Relaxed structures from a DFT study of interstitial O at the Σ5 (310)[001] symmetric tilt grain boundary in CsCl-type RuAl

They can include metastable forms and reference structures, such as a clean host or a free molecule. Learned potentials proposed many of the starting structures, and made any amorphous part.

A periodic cell (Al78ORu78), relaxed in r2SCAN with the first 24 atoms held:
157
Lattice="8.9491 0 0 0 9.4332 0 0 0 25.0331" pbc="T T T"
Ru 1.492 8.683 0.612
Ru 4.475 8.683 0.612
Ru 7.458 8.683 0.612
Al 0 4.099 0.861
Al 2.983 4.099 0.861
Al 5.966 4.099 0.861
Ru 1.492 5.923 1.692
Ru 4.475 5.923 1.692
Ru 7.458 5.923 1.692
Al 0 0.98 1.961
Al 2.983 0.98 1.961
Al 5.966 0.98 1.961
Al 0 8.631 23.527
Al 2.983 8.631 23.527
Al 5.966 8.631 23.527
Ru 1.492 3.82 23.87
Ru 4.475 3.82 23.87
Ru 7.458 3.82 23.87
Al 0 1.786 24.472
Al 2.983 1.786 24.472
Al 5.966 1.786 24.472
Ru 0 6.539 24.729
Ru 2.983 6.539 24.729
Ru 5.966 6.539 24.729
Ru 1.492 2.952 2.534
Ru 4.475 2.952 2.534
Ru 7.458 2.952 2.534
Al 0 7.75 2.622
Al 2.983 7.749 2.623
Al 5.966 7.749 2.623
Al 0 4.798 3.612
Al 2.985 4.798 3.612
Al 5.965 4.798 3.612
Ru 1.492 0.093 3.679
Ru 4.475 0.093 3.678
Ru 7.458 0.093 3.679
Al 0.001 2.017 4.529
Al 2.985 2.016 4.531
Al 5.966 2.016 4.531
Ru 1.492 6.706 4.47
Ru 4.475 6.707 4.47
Ru 7.458 6.707 4.47
Ru 1.493 3.853 5.468
Ru 4.475 3.854 5.473
Ru 7.458 3.853 5.468
Al 0.001 8.533 5.536
Al 2.983 8.534 5.536
Al 5.967 8.535 5.536
Al 0.001 5.78 6.342
Al 2.985 5.783 6.341
Al 5.967 5.782 6.341
Ru 1.492 1.016 6.418
Ru 4.476 1.015 6.419
Ru 7.461 1.016 6.418
Al 0.002 2.854 7.367
Al 2.984 2.852 7.369
Al 5.969 2.852 7.369
Ru 1.494 7.6 7.393
Ru 4.476 7.603 7.394
Ru 7.458 7.601 7.393
Ru 1.499 4.791 8.188
Ru 4.477 4.797 8.196
Ru 7.455 4.791 8.189
Al 0.002 0.084 8.295
Al 2.979 0.088 8.29
Al 5.974 0.088 8.29
Ru 1.487 1.944 9.343
Ru 4.477 1.945 9.34
Ru 7.468 1.944 9.343
Al 0.003 6.564 9.256
Al 2.99 6.577 9.27
Al 5.962 6.577 9.27
Al 0.003 3.901 9.943
Al 3.003 3.898 9.951
Al 5.951 3.899 9.95
Ru 1.494 8.451 10.175
Ru 4.477 8.473 10.164
Ru 7.46 8.451 10.176
Al 2.98 0.795 11.034
Al 5.976 0.795 11.034
Al 0.003 0.752 11.067
Ru 1.531 5.498 11.259
Ru 7.424 5.498 11.259
Ru 4.477 5.566 11.336
Al 0.003 7.483 11.838
Al 2.996 7.601 11.901
Al 5.957 7.601 11.902
Ru 0.001 2.912 12.165
Ru 3.042 2.944 12.187
Ru 5.91 2.944 12.187
Ru 4.478 0.796 13.155
Ru 1.522 0.887 13.161
Ru 7.434 0.887 13.161
Al 0.003 5.296 13.285
Al 2.951 5.425 13.408
Al 6.002 5.425 13.408
O 0.001 7.101 13.647
Ru 1.504 3.575 14.179
Ru 4.476 3.585 14.197
Ru 7.449 3.575 14.178
Al 0.002 8.696 14.42
Al 2.971 8.468 14.461
Al 5.983 8.468 14.461
Ru 4.477 6.501 15.124
Al 2.996 1.734 15.157
Al 5.958 1.734 15.157
Al 0.002 1.786 15.178
Ru 1.476 6.493 15.224
Ru 7.479 6.494 15.224
Al 0.002 4.595 16.163
Al 2.982 4.642 16.157
Al 5.972 4.642 16.157
Ru 1.495 9.368 16.201
Ru 4.477 9.356 16.191
Ru 7.459 9.368 16.201
Ru 1.504 2.736 17.025
Ru 4.477 2.746 17.016
Ru 7.449 2.736 17.025
Al 2.987 7.445 17.089
Al 5.966 7.445 17.089
Al 0.002 7.48 17.125
Ru 1.491 5.583 18.024
Ru 4.477 5.581 18.029
Ru 7.462 5.583 18.023
Al 0.002 0.896 18.072
Al 2.993 0.892 18.068
Al 5.959 0.892 18.067
Al 0.001 3.654 18.902
Al 2.985 3.66 18.902
Al 5.967 3.66 18.902
Ru 1.497 8.42 18.975
Ru 4.476 8.409 18.967
Ru 7.455 8.42 18.974
Ru 1.494 1.825 19.932
Ru 4.475 1.825 19.931
Ru 7.457 1.825 19.931
Al 0.001 6.559 19.925
Al 2.98 6.555 19.92
Al 5.971 6.555 19.92
Ru 1.493 4.617 20.77
Ru 4.475 4.62 20.768
Ru 7.457 4.617 20.77
Al 0 9.336 20.832
Al 2.987 9.335 20.831
Al 5.963 9.335 20.831
Al 0 2.831 21.821
Al 2.985 2.831 21.821
Al 5.965 2.831 21.821
Ru 1.492 7.455 21.877
Ru 4.475 7.455 21.874
Ru 7.457 7.455 21.877
Al 0.001 5.491 22.537
Al 2.983 5.493 22.537
Al 5.966 5.492 22.537
Ru 1.492 0.957 22.704
Ru 4.475 0.957 22.706
Ru 7.457 0.957 22.705

A periodic cell (Al78ORu78), relaxed in r2SCAN with the first 24 atoms held:
157
Lattice="8.9491 0 0 0 9.4332 0 0 0 25.0331" pbc="T T T"
Ru 1.492 8.683 0.612
Ru 4.475 8.683 0.612
Ru 7.458 8.683 0.612
Al 0 4.099 0.861
Al 2.983 4.099 0.861
Al 5.966 4.099 0.861
Ru 1.492 5.923 1.692
Ru 4.475 5.923 1.692
Ru 7.458 5.923 1.692
Al 0 0.98 1.961
Al 2.983 0.98 1.961
Al 5.966 0.98 1.961
Al 0 8.631 23.527
Al 2.983 8.631 23.527
Al 5.966 8.631 23.527
Ru 1.492 3.82 23.87
Ru 4.475 3.82 23.87
Ru 7.458 3.82 23.87
Al 0 1.786 24.472
Al 2.983 1.786 24.472
Al 5.966 1.786 24.472
Ru 0 6.539 24.729
Ru 2.983 6.539 24.729
Ru 5.966 6.539 24.729
Ru 1.492 2.955 2.538
Ru 4.474 2.955 2.537
Ru 7.458 2.956 2.537
Al 0.001 7.75 2.627
Al 2.983 7.75 2.627
Al 5.966 7.75 2.627
Al 0 4.802 3.618
Al 2.984 4.802 3.618
Al 5.966 4.802 3.617
Ru 1.492 0.098 3.684
Ru 4.475 0.098 3.681
Ru 7.457 0.098 3.681
Al 2.986 2.023 4.534
Al 5.967 2.027 4.529
Al 8.948 2.023 4.534
Ru 1.492 6.71 4.479
Ru 4.475 6.71 4.478
Ru 7.457 6.711 4.478
Ru 1.492 3.86 5.479
Ru 4.477 3.861 5.483
Ru 7.457 3.862 5.483
Al 2.989 8.541 5.54
Al 5.967 8.54 5.541
Al 8.944 8.541 5.54
Ru 1.493 1.025 6.42
Ru 4.484 1.029 6.422
Ru 7.451 1.029 6.422
Al 2.99 5.783 6.356
Al 5.967 5.786 6.356
Al 8.945 5.783 6.356
Al 2.993 2.868 7.379
Al 5.968 2.866 7.391
Al 8.943 2.868 7.379
Ru 1.493 7.604 7.382
Ru 4.482 7.61 7.404
Ru 7.453 7.61 7.404
Ru 1.494 4.799 8.206
Ru 4.488 4.807 8.226
Ru 7.449 4.807 8.226
Al 3.014 0.115 8.279
Al 5.968 0.093 8.315
Al 8.923 0.114 8.279
Ru 1.494 1.96 9.337
Al 3.004 6.569 9.27
Al 5.968 6.606 9.304
Al 8.933 6.569 9.271
Ru 4.481 1.961 9.365
Ru 7.457 1.961 9.364
Al 3.003 3.911 9.974
Al 5.969 3.936 10.005
Al 8.933 3.912 9.974
Ru 1.494 8.456 10.056
Ru 4.461 8.468 10.208
Ru 7.476 8.467 10.208
Al 0.031 0.784 11.033
Al 2.957 0.785 11.034
Al 5.969 0.786 11.049
Ru 1.494 5.493 11.282
Ru 4.468 5.601 11.35
Ru 7.47 5.603 11.351
Al 0.086 7.565 11.887
Al 2.903 7.564 11.886
Al 5.968 7.63 11.967
Ru 3.004 2.927 12.204
Ru 5.965 2.918 12.205
Ru 8.933 2.927 12.202
Ru 4.457 0.79 13.165
Ru 7.481 0.79 13.164
Ru 1.494 0.968 13.189
O 1.495 8.033 13.218
Al 0.028 5.326 13.393
Al 2.96 5.326 13.394
Al 5.968 5.344 13.379
Ru 1.493 3.539 14.229
Ru 4.481 3.526 14.217
Ru 7.454 3.526 14.215
Al 0.012 8.49 14.474
Al 2.975 8.49 14.474
Al 5.968 8.486 14.475
Ru 4.463 6.508 15.035
Ru 7.474 6.508 15.034
Al 3.001 1.716 15.19
Al 5.969 1.699 15.164
Al 8.936 1.717 15.19
Ru 1.494 6.484 15.17
Al 2.995 4.638 16.149
Al 8.941 4.638 16.148
Al 5.969 4.652 16.134
Ru 4.473 9.344 16.211
Ru 7.463 9.344 16.211
Ru 1.494 9.364 16.244
Ru 1.494 2.729 17.02
Ru 4.484 2.739 17.019
Ru 7.452 2.739 17.019
Al 5.968 7.416 17.05
Al 2.997 7.42 17.072
Al 8.938 7.42 17.071
Ru 1.493 5.567 18.011
Ru 4.481 5.575 18.008
Ru 7.455 5.575 18.008
Al 3.002 0.901 18.087
Al 5.968 0.888 18.068
Al 8.933 0.901 18.087
Al 2.986 3.653 18.898
Al 5.967 3.655 18.9
Al 8.948 3.653 18.898
Ru 1.492 8.406 18.949
Ru 4.479 8.399 18.957
Ru 7.455 8.399 18.957
Ru 1.492 1.82 19.935
Ru 4.481 1.821 19.938
Ru 7.453 1.821 19.937
Al 0.003 6.548 19.91
Al 2.981 6.549 19.91
Al 5.967 6.549 19.913
Ru 1.492 4.613 20.767
Ru 4.474 4.617 20.765
Ru 7.458 4.618 20.765
Al 2.985 9.326 20.821
Al 5.967 9.325 20.825
Al 8.948 9.326 20.821
Al 2.986 2.831 21.822
Al 5.967 2.834 21.825
Al 8.947 2.831 21.821
Ru 1.492 7.454 21.869
Ru 4.473 7.453 21.871
Ru 7.459 7.453 21.871
Al 0.001 5.492 22.534
Al 2.983 5.492 22.534
Al 5.966 5.492 22.534
Ru 1.492 0.955 22.701
Ru 4.475 0.955 22.703
Ru 7.458 0.955 22.703

A periodic cell (Al78ORu78), relaxed in r2SCAN with the first 24 atoms held:
157
Lattice="8.9491 0 0 0 9.4332 0 0 0 25.0331" pbc="T T T"
Ru 1.492 8.683 0.612
Ru 4.475 8.683 0.612
Ru 7.458 8.683 0.612
Al 0 4.099 0.861
Al 2.983 4.099 0.861
Al 5.966 4.099 0.861
Ru 1.492 5.923 1.692
Ru 4.475 5.923 1.692
Ru 7.458 5.923 1.692
Al 0 0.98 1.961
Al 2.983 0.98 1.961
Al 5.966 0.98 1.961
Al 0 8.631 23.527
Al 2.983 8.631 23.527
Al 5.966 8.631 23.527
Ru 1.492 3.82 23.87
Ru 4.475 3.82 23.87
Ru 7.458 3.82 23.87
Al 0 1.786 24.472
Al 2.983 1.786 24.472
Al 5.966 1.786 24.472
Ru 0 6.539 24.729
Ru 2.983 6.539 24.729
Ru 5.966 6.539 24.729
Ru 1.491 2.959 2.531
Ru 4.475 2.959 2.529
Ru 7.458 2.959 2.531
Al 0 7.754 2.622
Al 2.983 7.754 2.622
Al 5.966 7.754 2.621
Al 0.001 4.813 3.61
Al 2.983 4.812 3.609
Al 5.967 4.812 3.609
Ru 1.492 0.105 3.676
Ru 4.475 0.105 3.675
Ru 7.458 0.105 3.676
Al 0.001 2.04 4.521
Al 2.983 2.04 4.519
Al 5.968 2.041 4.519
Ru 1.492 6.723 4.472
Ru 4.475 6.722 4.471
Ru 7.457 6.723 4.472
Ru 1.492 3.881 5.469
Ru 4.476 3.88 5.466
Ru 7.459 3.881 5.469
Al 0.001 8.557 5.53
Al 2.987 8.559 5.528
Al 5.964 8.559 5.528
Al 0.001 5.804 6.349
Al 2.987 5.8 6.348
Al 5.965 5.8 6.348
Ru 1.494 1.053 6.401
Ru 4.476 1.055 6.401
Ru 7.458 1.052 6.401
Al 0.002 2.902 7.362
Al 2.987 2.903 7.36
Al 5.966 2.903 7.36
Ru 1.5 7.633 7.377
Ru 4.476 7.632 7.385
Ru 7.453 7.633 7.377
Ru 1.496 4.834 8.215
Ru 4.477 4.834 8.214
Ru 7.458 4.834 8.215
Al 0.003 0.134 8.257
Al 2.994 0.138 8.261
Al 5.96 0.138 8.261
Al 0.002 6.619 9.24
Ru 1.501 2.002 9.308
Ru 4.478 2.005 9.321
Ru 7.454 2.002 9.308
Al 2.989 6.612 9.273
Al 5.964 6.612 9.273
Al 0.003 3.953 9.981
Al 2.988 3.954 9.989
Al 5.967 3.954 9.989
Ru 1.508 8.515 10.116
Ru 4.477 8.509 10.14
Ru 7.447 8.515 10.116
Al 2.998 0.842 10.99
Al 5.958 0.842 10.99
Al 0.003 0.86 10.954
Ru 1.494 5.606 11.334
Ru 4.477 5.634 11.312
Ru 7.459 5.607 11.335
Al 0.003 7.564 11.789
Al 2.998 7.661 11.902
Al 5.956 7.661 11.903
Ru 2.99 2.94 12.217
Ru 5.959 2.94 12.217
Ru 0 2.958 12.2
O 0.003 8.825 13.045
Ru 1.573 0.834 13.134
Ru 4.478 0.809 13.14
Ru 7.382 0.834 13.135
Al 0.001 5.38 13.421
Al 2.992 5.386 13.388
Al 5.962 5.386 13.388
Ru 1.498 3.525 14.219
Ru 4.476 3.535 14.216
Ru 7.453 3.525 14.219
Al 2.987 8.414 14.479
Al 5.966 8.414 14.479
Al 0.002 8.234 14.667
Ru 4.477 6.452 15.136
Al 0.002 1.693 15.197
Al 2.994 1.69 15.173
Al 5.958 1.69 15.173
Ru 1.525 6.398 15.175
Ru 7.428 6.399 15.175
Al 0.002 4.578 16.188
Al 3.004 4.577 16.181
Al 5.948 4.577 16.181
Ru 1.501 9.319 16.211
Ru 4.476 9.315 16.208
Ru 7.452 9.319 16.211
Ru 1.499 2.692 17.035
Ru 4.477 2.69 17.037
Ru 7.454 2.692 17.035
Al 0.001 7.381 17.15
Al 2.99 7.398 17.101
Al 5.962 7.398 17.101
Ru 4.476 5.543 18.044
Al 0.001 0.857 18.081
Al 2.988 0.855 18.083
Al 5.964 0.855 18.083
Ru 1.499 5.534 18.05
Ru 7.453 5.534 18.051
Al 0.001 3.618 18.912
Al 2.987 3.619 18.915
Al 5.964 3.619 18.916
Ru 1.497 8.382 18.98
Ru 4.475 8.378 18.976
Ru 7.454 8.382 18.98
Ru 1.492 1.795 19.94
Ru 4.475 1.794 19.941
Ru 7.458 1.795 19.94
Al 0.001 6.532 19.933
Al 2.985 6.532 19.933
Al 5.966 6.532 19.933
Ru 1.491 4.596 20.779
Ru 4.475 4.598 20.779
Ru 7.458 4.596 20.779
Al 0 9.312 20.834
Al 2.986 9.312 20.836
Al 5.964 9.312 20.836
Al 0 2.817 21.824
Al 2.984 2.817 21.824
Al 5.966 2.818 21.824
Ru 1.491 7.441 21.884
Ru 4.475 7.44 21.886
Ru 7.458 7.441 21.885
Al 0 5.48 22.542
Al 2.983 5.481 22.542
Al 5.966 5.48 22.542
Ru 1.492 0.949 22.707
Ru 4.475 0.949 22.709
Ru 7.458 0.949 22.708

A periodic cell (Al78ORu78), relaxed in r2SCAN with the first 24 atoms held:
157
Lattice="8.9491 0 0 0 9.4332 0 0 0 25.0331" pbc="T T T"
Ru 1.492 8.683 0.612
Ru 4.475 8.683 0.612
Ru 7.458 8.683 0.612
Al 0 4.099 0.861
Al 2.983 4.099 0.861
Al 5.966 4.099 0.861
Ru 1.492 5.923 1.692
Ru 4.475 5.923 1.692
Ru 7.458 5.923 1.692
Al 0 0.98 1.961
Al 2.983 0.98 1.961
Al 5.966 0.98 1.961
Al 0 8.631 23.527
Al 2.983 8.631 23.527
Al 5.966 8.631 23.527
Ru 1.492 3.82 23.87
Ru 4.475 3.82 23.87
Ru 7.458 3.82 23.87
Al 0 1.786 24.472
Al 2.983 1.786 24.472
Al 5.966 1.786 24.472
Ru 0 6.539 24.729
Ru 2.983 6.539 24.729
Ru 5.966 6.539 24.729
Ru 1.492 2.956 2.532
Ru 4.475 2.959 2.538
Ru 7.458 2.959 2.538
Al 0.001 7.751 2.628
Al 2.983 7.751 2.628
Al 5.966 7.75 2.63
Al 0.001 4.808 3.617
Al 2.983 4.808 3.617
Al 5.966 4.809 3.618
Ru 1.492 0.103 3.682
Ru 4.475 0.103 3.682
Ru 7.457 0.103 3.682
Al -0.001 2.033 4.53
Al 2.986 2.033 4.53
Al 5.967 2.035 4.53
Ru 1.492 6.718 4.482
Ru 4.473 6.716 4.481
Ru 7.46 6.716 4.482
Ru 1.492 3.87 5.476
Ru 4.477 3.874 5.484
Ru 7.457 3.874 5.484
Al 2.987 8.554 5.541
Al 5.967 8.552 5.54
Al 8.946 8.554 5.54
Ru 1.493 1.044 6.418
Ru 4.48 1.045 6.42
Ru 7.456 1.045 6.42
Al 0 5.788 6.365
Al 2.986 5.788 6.365
Al 5.968 5.796 6.362
Al 2.989 2.894 7.379
Al 5.968 2.889 7.389
Al 8.948 2.895 7.379
Ru 1.493 7.624 7.387
Ru 4.48 7.626 7.401
Ru 7.456 7.626 7.401
Ru 1.494 4.817 8.223
Ru 4.49 4.825 8.238
Ru 7.448 4.825 8.238
Al 2.999 0.125 8.28
Al 5.969 0.119 8.296
Al 8.938 0.125 8.28
Ru 1.494 1.98 9.329
Al 3.002 6.608 9.268
Al 5.968 6.621 9.303
Al 8.936 6.608 9.269
Ru 4.477 1.986 9.351
Ru 7.462 1.986 9.35
Al 2.997 3.937 9.994
Al 8.941 3.937 9.994
Al 5.97 3.951 10.025
Ru 1.495 8.488 10.108
Ru 4.476 8.501 10.18
Ru 7.463 8.5 10.18
Al 0.032 0.81 11.015
Al 2.957 0.81 11.015
Al 5.97 0.816 11.015
Ru 1.495 5.594 11.159
Ru 4.46 5.642 11.362
Ru 7.479 5.643 11.364
Al 0.013 7.672 11.926
Al 2.979 7.673 11.925
Al 5.969 7.665 11.957
Ru 0.008 2.912 12.213
Ru 2.979 2.913 12.214
Ru 5.965 2.903 12.223
O 1.5 6.954 12.967
Ru 4.464 0.733 13.125
Ru 7.475 0.733 13.125
Ru 1.494 0.834 13.173
Al 0.045 5.311 13.37
Al 2.942 5.314 13.37
Al 5.968 5.334 13.372
Ru 4.475 3.507 14.222
Ru 7.459 3.507 14.22
Ru 1.494 3.513 14.251
Al 5.968 8.447 14.482
Al 0.003 8.465 14.504
Al 2.984 8.464 14.504
Ru 4.458 6.47 15.032
Ru 7.479 6.471 15.03
Al 5.968 1.678 15.143
Al 2.995 1.682 15.173
Al 8.941 1.683 15.173
Ru 1.494 6.443 15.182
Al 5.969 4.627 16.134
Al 2.992 4.616 16.16
Al 8.942 4.616 16.16
Ru 1.494 9.332 16.224
Ru 4.483 9.328 16.215
Ru 7.453 9.328 16.215
Ru 1.493 2.711 17.023
Ru 4.482 2.714 17.013
Ru 7.454 2.714 17.014
Al 5.968 7.391 17.048
Al 2.988 7.397 17.078
Al 8.947 7.397 17.077
Ru 1.493 5.553 18.023
Ru 4.482 5.558 18.008
Ru 7.453 5.557 18.008
Al 2.989 0.88 18.078
Al 5.967 0.879 18.077
Al 8.945 0.88 18.078
Al 2.987 3.638 18.898
Al 5.967 3.637 18.896
Al 8.947 3.637 18.898
Ru 1.492 8.396 18.959
Ru 4.478 8.388 18.953
Ru 7.456 8.388 18.953
Ru 1.492 1.808 19.938
Ru 4.475 1.809 19.935
Ru 7.458 1.808 19.935
Al 0.001 6.54 19.912
Al 2.983 6.54 19.912
Al 5.967 6.541 19.912
Ru 1.492 4.604 20.77
Ru 4.475 4.609 20.764
Ru 7.458 4.609 20.764
Al 2.986 9.316 20.823
Al 5.967 9.317 20.823
Al 8.947 9.316 20.823
Al 2.986 2.826 21.823
Al 5.967 2.826 21.82
Al 8.946 2.826 21.823
Ru 1.491 7.446 21.873
Ru 4.474 7.447 21.872
Ru 7.457 7.447 21.872
Al -0.001 5.487 22.535
Al 2.984 5.487 22.535
Al 5.966 5.487 22.534
Ru 1.492 0.952 22.702
Ru 4.475 0.952 22.703
Ru 7.457 0.952 22.703

A periodic cell (Al78ORu78), relaxed in r2SCAN with the first 24 atoms held:
157
Lattice="8.9491 0 0 0 9.4332 0 0 0 25.0331" pbc="T T T"
Ru 1.492 8.683 0.612
Ru 4.475 8.683 0.612
Ru 7.458 8.683 0.612
Al 0 4.099 0.861
Al 2.983 4.099 0.861
Al 5.966 4.099 0.861
Ru 1.492 5.923 1.692
Ru 4.475 5.923 1.692
Ru 7.458 5.923 1.692
Al 0 0.98 1.961
Al 2.983 0.98 1.961
Al 5.966 0.98 1.961
Al 0 8.631 23.527
Al 2.983 8.631 23.527
Al 5.966 8.631 23.527
Ru 1.492 3.82 23.87
Ru 4.475 3.82 23.87
Ru 7.458 3.82 23.87
Al 0 1.786 24.472
Al 2.983 1.786 24.472
Al 5.966 1.786 24.472
Ru 0 6.539 24.729
Ru 2.983 6.539 24.729
Ru 5.966 6.539 24.729
Ru 1.492 2.96 2.542
Ru 4.474 2.96 2.537
Ru 7.458 2.96 2.538
Al -0.001 7.752 2.628
Al 2.984 7.752 2.628
Al 5.966 7.754 2.626
Al 2.985 4.813 3.618
Al 5.966 4.814 3.613
Al 8.948 4.812 3.618
Ru 1.492 0.101 3.68
Ru 4.475 0.105 3.683
Ru 7.458 0.106 3.682
Al 0 2.036 4.53
Al 2.984 2.036 4.53
Al 5.966 2.034 4.531
Ru 1.491 6.722 4.482
Ru 4.477 6.724 4.478
Ru 7.455 6.724 4.478
Ru 1.492 3.881 5.483
Ru 4.481 3.878 5.476
Ru 7.453 3.878 5.476
Al 0.001 8.558 5.542
Al 2.982 8.559 5.542
Al 5.966 8.56 5.54
Ru 1.493 1.05 6.415
Ru 4.48 1.05 6.425
Ru 7.455 1.05 6.425
Al 3.003 5.802 6.353
Al 5.967 5.799 6.364
Al 8.93 5.802 6.353
Al 3.007 2.912 7.36
Al 5.968 2.903 7.391
Al 8.928 2.912 7.361
Ru 1.492 7.616 7.396
Ru 4.482 7.636 7.4
Ru 7.452 7.636 7.401
Ru 4.485 4.836 8.242
Ru 7.451 4.836 8.242
Ru 1.494 4.851 8.209
Al 2.992 0.113 8.277
Al 5.968 0.133 8.299
Al 8.944 0.114 8.277
Ru 1.494 1.983 9.203
Al 2.999 6.637 9.281
Al 5.967 6.622 9.296
Al 8.936 6.637 9.281
Ru 4.459 2.008 9.373
Ru 7.479 2.008 9.373
Al 3.003 3.974 10.003
Al 5.968 3.955 10.048
Al 8.933 3.975 10.003
Ru 1.494 8.517 10.159
Ru 4.482 8.501 10.176
Ru 7.455 8.501 10.176
Al 0.017 0.815 10.99
Al 2.971 0.815 10.989
Al 5.969 0.818 11.008
O 1.494 3.354 11.065
Ru 4.465 5.632 11.349
Ru 7.47 5.632 11.349
Ru 1.493 5.768 11.272
Al 2.988 7.707 11.961
Al 5.968 7.672 11.96
Al 8.948 7.707 11.961
Ru 3.217 2.873 12.269
Ru 5.968 2.88 12.292
Ru 8.719 2.873 12.268
Ru 1.495 0.681 13.108
Ru 4.489 0.701 13.137
Ru 7.449 0.703 13.138
Al 5.968 5.341 13.385
Al 0.026 5.353 13.375
Al 2.961 5.352 13.375
Ru 1.494 3.49 14.197
Ru 4.492 3.505 14.289
Ru 7.444 3.505 14.288
Al 0.011 8.42 14.494
Al 2.977 8.419 14.494
Al 5.968 8.401 14.503
Al 0.019 1.654 15.141
Al 2.968 1.653 15.141
Ru 4.471 6.44 15.086
Ru 7.465 6.44 15.085
Ru 1.494 6.453 15.099
Al 5.968 1.639 15.175
Al 0.023 4.607 16.158
Al 2.963 4.607 16.158
Al 5.968 4.633 16.199
Ru 1.494 9.311 16.221
Ru 4.473 9.31 16.211
Ru 7.463 9.31 16.211
Ru 1.493 2.694 17.018
Ru 4.473 2.7 17.011
Ru 7.463 2.701 17.011
Al 0.003 7.386 17.076
Al 2.984 7.386 17.076
Al 5.968 7.385 17.077
Ru 1.493 5.543 18.031
Ru 4.468 5.547 18.029
Ru 7.467 5.547 18.029
Al 0.001 0.866 18.077
Al 2.985 0.866 18.077
Al 5.968 0.867 18.072
Al 0 3.622 18.9
Al 2.984 3.622 18.899
Al 5.967 3.626 18.898
Ru 1.492 8.379 18.962
Ru 4.476 8.381 18.958
Ru 7.458 8.381 18.958
Ru 1.492 1.798 19.935
Ru 4.478 1.8 19.934
Ru 7.456 1.799 19.934
Al 0 6.537 19.924
Al 2.984 6.537 19.924
Al 5.967 6.534 19.918
Ru 1.492 4.601 20.768
Ru 4.475 4.601 20.768
Ru 7.458 4.601 20.768
Al -0.001 9.311 20.824
Al 2.985 9.312 20.825
Al 5.966 9.31 20.824
Al 0 2.821 21.82
Al 2.984 2.821 21.82
Al 5.967 2.822 21.822
Ru 1.492 7.443 21.878
Ru 4.475 7.444 21.877
Ru 7.458 7.444 21.877
Al 0 5.483 22.536
Al 2.984 5.483 22.536
Al 5.966 5.483 22.536
Ru 1.492 0.951 22.702
Ru 4.475 0.951 22.703
Ru 7.458 0.951 22.703
